Relaxed structures from a DFT study of La in place of Hf paired with a vacancy of O at the 180° domain wall on (010) in polar orthorhombic (Pca21) HfO2

They can include metastable forms and reference structures, such as a clean host or a free molecule. Learned potentials proposed many of the starting structures, and made any amorphous part.

The defect with the wall at one place (Hf71LaO143, charge +1), relaxed in r2SCAN+rVV10:
215
Lattice="5.0433 5.2312 0 -5.0433 5.2312 0 -0.0006 0.0002 45.3435" pbc="T T T"
O -1.319 1.556 0.022
O 1.216 3.782 0.037
O -3.83 6.312 -0.003
O 1.213 6.312 -0.003
O -1.319 6.788 0.022
O 1.216 9.013 0.038
Hf 0.033 2.517 1.221
Hf -2.511 5.31 1.212
Hf 2.533 5.31 1.212
Hf 0.033 7.748 1.221
O 1.745 1.86 2.239
O -0.768 5.922 2.227
O 4.275 5.922 2.227
O 1.745 7.091 2.239
O -0.851 3.337 2.834
O -3.367 4.445 2.833
O 1.676 4.445 2.833
O -0.852 8.569 2.834
Hf -2.587 2.737 3.879
Hf 2.456 2.737 3.879
Hf -0.067 5.044 3.868
Hf -0.067 10.275 3.868
O -3.842 6.4 4.857
O 1.202 6.4 4.857
O -1.322 6.598 4.857
O 3.721 6.598 4.857
O 1.208 3.79 5.242
O -1.311 3.975 5.242
O 3.732 3.975 5.241
O 1.208 9.022 5.242
Hf -0.057 2.404 6.199
Hf 2.462 5.35 6.203
Hf -2.581 5.35 6.203
Hf -0.057 7.636 6.199
O 1.767 1.874 7.192
O -0.753 5.872 7.191
O 4.291 5.871 7.191
O 1.766 7.105 7.192
O -0.756 3.245 7.913
O -3.274 4.491 7.914
O 1.77 4.491 7.914
O -0.755 8.476 7.914
Hf -2.591 2.728 8.874
Hf 2.453 2.728 8.875
Hf -0.07 5 8.87
Hf -0.071 10.231 8.87
O -3.86 6.398 9.843
O 1.182 6.397 9.844
O -1.341 6.551 9.847
O 3.702 6.551 9.844
O 1.195 3.778 10.259
O -1.325 3.938 10.259
O 3.719 3.938 10.261
O 1.195 9.01 10.259
Hf -0.076 2.375 11.183
Hf -2.598 5.331 11.188
Hf 2.445 5.332 11.19
Hf -0.073 7.607 11.187
O 1.752 1.848 12.187
O -0.763 5.848 12.189
O 4.283 5.845 12.185
O 1.762 7.085 12.183
O -0.752 3.213 12.915
O -3.271 4.475 12.919
O 1.771 4.473 12.918
O -0.749 8.447 12.919
Hf -2.593 2.709 13.864
Hf 2.446 2.705 13.858
Hf -0.077 4.973 13.861
Hf -0.067 10.212 13.856
O 1.172 6.377 14.832
O -1.357 6.529 14.847
O 3.696 6.529 14.841
O -3.859 6.375 14.859
O 3.718 3.913 15.246
O 1.196 3.746 15.263
O -1.33 3.923 15.253
O 1.197 8.989 15.269
Hf -0.08 2.344 16.19
Hf -2.605 5.307 16.193
Hf 2.452 5.297 16.165
Hf -0.091 7.591 16.159
O -0.773 5.849 17.184
O 4.289 5.804 17.172
O 1.722 7.042 17.162
O 1.714 1.802 17.264
O -0.786 3.222 17.873
O 1.787 4.444 17.904
O -0.736 8.445 17.916
O -3.269 4.484 17.956
Hf -0.025 4.963 18.809
Hf 2.402 7.88 18.809
Hf 2.491 2.678 18.898
Hf -0.07 10.187 18.882
O 3.692 6.516 19.697
O 1.193 6.321 19.872
O -1.319 6.485 19.863
O 1.179 3.682 20.238
O -1.326 3.85 20.182
O 3.713 3.884 20.239
O -3.824 6.377 20.163
O 1.201 8.913 20.252
Hf -0.226 2.372 21.101
Hf -2.492 5.132 21.137
Hf 2.434 5.253 21.221
Hf -0.058 7.557 21.269
O 4.234 5.827 21.956
O -0.803 5.77 22.229
O 1.732 6.991 22.306
O 1.777 4.225 22.852
O -3.083 4.488 22.881
O -0.861 8.315 22.91
O -0.604 2.983 22.98
Hf 0.121 5.068 23.924
La 0.016 0.083 23.961
Hf -2.514 2.692 24.035
Hf 2.666 2.78 24.265
O 1.4 6.309 24.913
O -1.31 4.218 25.11
O 1.19 3.802 25.26
O 3.634 4.167 25.302
O -3.614 6.597 25.321
O -1.099 6.752 25.319
O 1.268 8.894 25.305
O -1.331 1.602 25.442
Hf -0.092 2.831 26.529
Hf -2.534 5.206 26.465
Hf 2.371 5.307 26.509
Hf -0.144 8.113 26.6
O -1.787 3.511 27.52
O -4.337 4.681 27.458
O 0.655 4.663 27.467
O 3.205 3.534 27.563
O 0.882 7.159 28.006
O 0.764 2.006 28.136
O 3.315 6.125 28.105
O -1.712 6.171 28.053
Hf -0.012 0.274 29.161
Hf -0.021 5.501 29.167
Hf -2.545 7.809 29.192
Hf 2.542 7.806 29.17
O 1.218 3.944 30.114
O -1.294 4.148 30.123
O 3.75 4.148 30.138
O 1.22 9.155 30.092
O 1.245 1.325 30.513
O -1.274 1.513 30.512
O 1.243 6.568 30.474
O -1.275 6.74 30.493
Hf -0.027 2.893 31.51
Hf -2.556 5.166 31.503
Hf 2.487 5.177 31.498
Hf -0.03 8.127 31.498
O -1.866 3.399 32.452
O 3.173 3.401 32.451
O -4.38 4.646 32.452
O 0.658 4.653 32.452
O 0.67 2.019 33.176
O -1.846 6.025 33.168
O 3.198 6.022 33.173
O 0.676 7.247 33.165
Hf -0.023 0.261 34.175
Hf -0.023 5.495 34.174
Hf -2.543 7.772 34.17
Hf 2.5 7.77 34.171
O 1.227 3.931 35.105
O -1.293 4.093 35.105
O 3.751 4.093 35.107
O 1.227 9.16 35.105
O 1.241 1.316 35.517
O -1.282 1.472 35.519
O 1.241 6.548 35.516
O -1.283 6.705 35.517
Hf -0.028 2.869 36.49
Hf -2.552 5.141 36.486
Hf 2.491 5.141 36.486
Hf -0.029 8.1 36.491
O -1.867 3.379 37.45
O 3.176 3.379 37.45
O -4.385 4.623 37.452
O 0.658 4.623 37.451
O 0.652 1.998 38.172
O -1.866 5.995 38.171
O 3.177 5.995 38.172
O 0.653 7.229 38.172
Hf -0.043 0.234 39.161
Hf -0.043 5.465 39.161
Hf -2.563 7.75 39.157
Hf 2.481 7.751 39.157
O 1.212 3.894 40.123
O -1.307 4.079 40.122
O 3.736 4.079 40.122
O 1.212 9.125 40.123
O 1.22 1.271 40.507
O -1.304 1.47 40.507
O 1.22 6.502 40.507
O -1.304 6.701 40.507
Hf -0.033 2.826 41.492
Hf -2.557 5.132 41.481
Hf 2.486 5.132 41.481
Hf -0.033 8.057 41.492
O -1.774 3.426 42.533
O 3.269 3.426 42.533
O -4.29 4.53 42.531
O 0.754 4.53 42.531
O 0.665 1.947 43.136
O -1.847 6.011 43.123
O 3.196 6.011 43.123
O 0.665 7.178 43.136
Hf 2.407 2.559 44.148
Hf -0.137 5.353 44.139
Hf 4.906 5.353 44.139
Hf 2.407 7.79 44.148
O -1.314 4.087 45.329
O 3.729 4.087 45.329

The defect with the wall at one place (Hf71LaO143, charge +1), relaxed in r2SCAN+rVV10:
215
Lattice="5.0433 5.2312 0 -5.0433 5.2312 0 -0.0006 0.0002 45.3435" pbc="T T T"
O -1.32 1.543 0.012
O 1.212 3.771 0.018
O -1.311 4.073 0.008
O 3.732 4.073 0.008
O -3.84 6.301 0.007
O 1.203 6.301 0.007
O -1.321 6.774 0.012
O 1.212 9.003 0.018
Hf 0.019 2.522 1.214
Hf -2.506 5.315 1.213
Hf 2.537 5.315 1.213
Hf 0.02 7.753 1.214
O 1.744 1.883 2.235
O -0.776 5.945 2.233
O 4.267 5.945 2.233
O 1.744 7.114 2.235
O -0.849 3.359 2.835
O -3.369 4.469 2.835
O 1.674 4.469 2.835
O -0.849 8.59 2.835
Hf -2.588 2.76 3.873
Hf 2.455 2.76 3.873
Hf -0.067 5.068 3.871
Hf -0.067 10.299 3.871
O -1.322 1.396 4.859
O -3.843 6.429 4.86
O 1.2 6.429 4.86
O -1.322 6.627 4.859
O 1.21 3.82 5.244
O -1.311 4.005 5.244
O 3.732 4.005 5.244
O 1.21 9.051 5.244
Hf -0.058 2.439 6.202
Hf -2.58 5.384 6.202
Hf 2.463 5.384 6.202
Hf -0.058 7.67 6.201
O 1.768 1.911 7.196
O -0.754 5.91 7.196
O 4.289 5.91 7.195
O 1.767 7.142 7.196
O -0.752 3.287 7.917
O -3.274 4.533 7.917
O 1.77 4.533 7.917
O -0.752 8.518 7.917
Hf -2.588 2.773 8.874
Hf 2.456 2.773 8.874
Hf -0.066 5.045 8.873
Hf -0.067 10.276 8.873
O -3.858 6.447 9.85
O 3.706 6.601 9.85
O 1.185 6.446 9.85
O -1.337 6.601 9.853
O 1.2 3.827 10.264
O -1.321 3.989 10.264
O 3.722 3.988 10.265
O 1.2 9.059 10.264
Hf -0.073 2.429 11.189
Hf -2.593 5.385 11.19
Hf 2.45 5.385 11.192
Hf -0.069 7.661 11.192
O 1.757 1.905 12.194
O -0.762 5.906 12.197
O 4.286 5.903 12.192
O 1.768 7.142 12.189
O -0.745 3.275 12.922
O -3.267 4.536 12.925
O 1.775 4.534 12.924
O -0.742 8.509 12.925
Hf -2.587 2.773 13.867
Hf 2.453 2.77 13.861
Hf -0.07 5.037 13.867
Hf -0.059 10.276 13.862
O 1.178 6.446 14.84
O 3.703 6.596 14.848
O -3.852 6.443 14.868
O -1.349 6.6 14.856
O 1.207 3.815 15.272
O -1.323 3.992 15.26
O 3.726 3.984 15.254
O 1.206 9.059 15.276
Hf -0.072 2.416 16.195
Hf -2.596 5.381 16.198
Hf 2.46 5.372 16.17
Hf -0.082 7.667 16.168
O -0.762 5.924 17.189
O 4.293 5.881 17.182
O 1.735 7.12 17.167
O 1.724 1.878 17.279
O -0.769 3.299 17.88
O 1.791 4.522 17.917
O -0.726 8.525 17.93
O -3.261 4.562 17.96
Hf -2.633 2.736 18.815
Hf -0.018 5.045 18.812
Hf 2.494 2.774 18.909
Hf -0.058 10.276 18.894
O 3.702 6.604 19.712
O 1.204 6.414 19.864
O -1.314 6.573 19.853
O -1.318 3.937 20.171
O 3.72 3.991 20.246
O -3.809 6.472 20.184
O 1.197 3.781 20.288
O 1.215 9.017 20.269
Hf -0.222 2.465 21.111
Hf -2.456 5.229 21.147
Hf 2.431 5.364 21.245
Hf -0.048 7.628 21.246
O 4.233 5.954 21.991
O -0.696 5.821 22.169
O 1.773 7.147 22.273
O -3.01 4.613 22.922
O -0.933 8.368 22.86
O -0.594 3.182 22.963
O 1.823 4.419 22.958
La -0.045 10.403 23.928
Hf -2.504 2.804 24.017
Hf 0.011 5.101 23.98
Hf 2.579 2.888 24.245
O 1.298 6.46 24.941
O -3.663 6.624 25.024
O -1.176 6.653 24.973
O -1.32 1.565 25.147
O -1.25 4.103 25.281
O 1.218 3.96 25.417
O 1.327 9.03 25.402
O 3.702 3.941 25.52
Hf 0.008 2.544 26.427
Hf -2.501 5.406 26.391
Hf 2.493 5.462 26.438
Hf 0.023 7.71 26.414
O 1.747 1.898 27.434
O -0.766 5.989 27.4
O 4.289 5.997 27.409
O 1.726 7.111 27.456
O -0.771 3.396 28.013
O -3.251 4.542 28.017
O 1.787 4.536 28.046
O -0.703 8.571 28.06
Hf -2.475 2.746 29.09
Hf 2.581 2.737 29.075
Hf 0.051 5.181 29.086
Hf 0.056 10.398 29.064
O -1.244 1.498 30.22
O -3.77 6.409 30.248
O -1.244 6.717 30.235
O 1.209 3.71 30.256
O -1.304 4.194 30.263
O 3.739 4.197 30.265
O 1.273 6.416 30.255
O 1.217 8.947 30.263
Hf -0.107 2.725 31.494
Hf -2.636 5.165 31.5
Hf 2.408 5.158 31.5
Hf -0.108 7.963 31.496
O -1.834 3.359 32.486
O 3.208 3.358 32.488
O -4.352 4.516 32.496
O 0.691 4.515 32.494
O 0.794 1.854 33.066
O -1.728 6.021 33.071
O 3.317 6.023 33.065
O 0.79 7.088 33.068
Hf 2.5 7.712 34.147
Hf -0.021 0.168 34.153
Hf -0.021 5.399 34.152
Hf -2.542 7.71 34.15
O 1.215 3.829 35.112
O -1.307 4.045 35.11
O 3.737 4.045 35.11
O 1.215 9.061 35.112
O -1.295 1.417 35.486
O -3.815 6.46 35.489
O 1.228 6.459 35.488
O -1.294 6.647 35.49
Hf -0.043 2.794 36.483
Hf -2.564 5.079 36.483
Hf 2.479 5.079 36.482
Hf -0.042 8.025 36.483
O -1.866 3.32 37.452
O 3.177 3.32 37.452
O -4.387 4.552 37.452
O 0.656 4.552 37.452
O 0.659 1.93 38.16
O -1.862 5.94 38.16
O 3.182 5.94 38.159
O 0.66 7.161 38.159
Hf -0.047 0.174 39.152
Hf -0.047 5.405 39.152
Hf -2.568 7.694 39.151
Hf 2.475 7.694 39.152
O 1.208 3.838 40.122
O -1.313 4.028 40.122
O 3.73 4.028 40.122
O 1.208 9.069 40.122
O -1.309 1.419 40.502
O -3.83 6.446 40.502
O 1.213 6.446 40.502
O -1.309 6.65 40.502
Hf -0.039 2.777 41.484
Hf -2.561 5.086 41.482
Hf 2.482 5.086 41.482
Hf -0.039 8.008 41.484
O -1.773 3.382 42.533
O -4.293 4.48 42.533
O 0.75 4.48 42.533
O -1.773 8.613 42.533
O 0.667 1.898 43.128
O -1.853 5.965 43.126
O 3.19 5.965 43.126
O 0.667 7.129 43.128
Hf 2.394 2.531 44.141
Hf -0.132 5.323 44.139
Hf 4.911 5.323 44.139
Hf 2.394 7.762 44.141
